Relaxed structures: K4CdBi2

One point defect at a time was put into K4CdBi2: Cd vacancy; Bi vacancy. The perfect cell has 28 atoms. Its lattice was held, and the atoms relaxed.

K4CdBi2 (R-3m), relaxed in r2SCAN+D4:
{"group": "R-3m", "cell": {"a": 6.117, "c": 30.138}, "sites": [["Bi", "6c", 0, 0, 0.0906], ["Cd", "3a", 0, 0, 0], ["K", "6c", 0, 0, 0.2087], ["K", "6c", 0, 0, 0.387]]}

A neutral Cd vacancy in K4CdBi2 (R-3m), 28-atom cell, spin-polarized, relaxed in r2SCAN:
{"group": "R-3m", "cell": {"a": 12.293, "c": 30.227}, "sites": [["Bi", "6c", 0, 0, 0.0536], ["Bi", "18h", 0.0006, 0.5003, 0.9093], ["Cd", "9e", 0, 0.5, 0], ["K", "6c", 0, 0, 0.2192], ["K", "6c", 0, 0, 0.3966], ["K", "18h", 0.0012, 0.5006, 0.6274], ["K", "18h", 0.0187, 0.5094, 0.7871]]}

A neutral Cd vacancy in K4CdBi2 (R-3m), 28-atom cell, spin-polarized, relaxed in PBEsol:
{"group": "R-3m", "cell": {"a": 12.172, "c": 29.957}, "sites": [["Bi", "6c", 0, 0, 0.0525], ["Bi", "18h", 0.0005, 0.5002, 0.9088], ["Cd", "9e", 0, 0.5, 0], ["K", "6c", 0, 0, 0.2191], ["K", "6c", 0, 0, 0.3967], ["K", "18h", 0.0012, 0.5006, 0.3735], ["K", "18h", 0.018, 0.509, 0.7869]]}

A neutral Cd vacancy in K4CdBi2 (R-3m), 28-atom cell, spin-polarized, relaxed in r2SCAN+D4:
{"group": "R-3m", "cell": {"a": 12.234, "c": 30.138}, "sites": [["Bi", "6c", 0, 0, 0.0537], ["Bi", "18h", 0.0007, 0.5003, 0.9091], ["Cd", "9e", 0, 0.5, 0], ["K", "6c", 0, 0, 0.2182], ["K", "6c", 0, 0, 0.3964], ["K", "18h", 0.0007, 0.5003, 0.6275], ["K", "18h", 0.019, 0.5095, 0.7871]]}

A neutral Bi vacancy in K4CdBi2 (R-3m), 28-atom cell, spin-polarized, relaxed in r2SCAN:
{"group": "R3m", "cell": {"a": 12.293, "c": 30.227}, "sites": [["Bi", "3a", 0, 0, 0.9625], ["Bi", "9b", 0.0013, 0.5006, 0.9056], ["Bi", "9b", 0.167, 0.3339, 0.4205], ["Cd", "3a", 0, 0, 0.0604], ["Cd", "9b", 0.1688, 0.3375, 0.3297], ["K", "3a", 0, 0, 0.2004], ["K", "3a", 0, 0, 0.386], ["K", "3a", 0, 0, 0.5973], ["K", "3a", 0, 0, 0.7748], ["K", "9b", 0.1674, 0.3349, 0.7038], ["K", "9b", 0.1687, 0.3374, 0.122], ["K", "9b", 0.1729, 0.3458, 0.9509], ["K", "9b", 0.1782, 0.3563, 0.5434]]}

A neutral Bi vacancy in K4CdBi2 (R-3m), 28-atom cell, spin-polarized, relaxed in PBEsol:
{"group": "R3m", "cell": {"a": 12.172, "c": 29.957}, "sites": [["Bi", "3a", 0, 0, 0.0376], ["Bi", "9b", 0.1667, 0.3334, 0.2458], ["Bi", "9b", 0.1671, 0.3342, 0.4282], ["Cd", "3a", 0, 0, 0.9393], ["Cd", "9b", 0.0036, 0.5018, 0.0037], ["K", "3a", 0, 0, 0.2245], ["K", "3a", 0, 0, 0.4025], ["K", "3a", 0, 0, 0.6139], ["K", "3a", 0, 0, 0.7997], ["K", "9b", 0.0012, 0.5006, 0.6297], ["K", "9b", 0.0018, 0.5009, 0.212], ["K", "9b", 0.0129, 0.5065, 0.3822], ["K", "9b", 0.0243, 0.5121, 0.7895]]}

A neutral Bi vacancy in K4CdBi2 (R-3m), 28-atom cell, spin-polarized, relaxed in r2SCAN+D4:
{"group": "R3m", "cell": {"a": 12.234, "c": 30.138}, "sites": [["Bi", "3a", 0, 0, 0.9627], ["Bi", "9b", 0.0013, 0.5007, 0.9054], ["Bi", "9b", 0.1668, 0.3337, 0.4207], ["Cd", "3a", 0, 0, 0.0608], ["Cd", "9b", 0.169, 0.338, 0.3297], ["K", "3a", 0, 0, 0.2001], ["K", "3a", 0, 0, 0.3858], ["K", "3a", 0, 0, 0.5973], ["K", "3a", 0, 0, 0.7751], ["K", "9b", 0.1674, 0.3347, 0.7035], ["K", "9b", 0.1683, 0.3366, 0.1219], ["K", "9b", 0.1731, 0.3463, 0.9512], ["K", "9b", 0.1786, 0.3573, 0.5434]]}
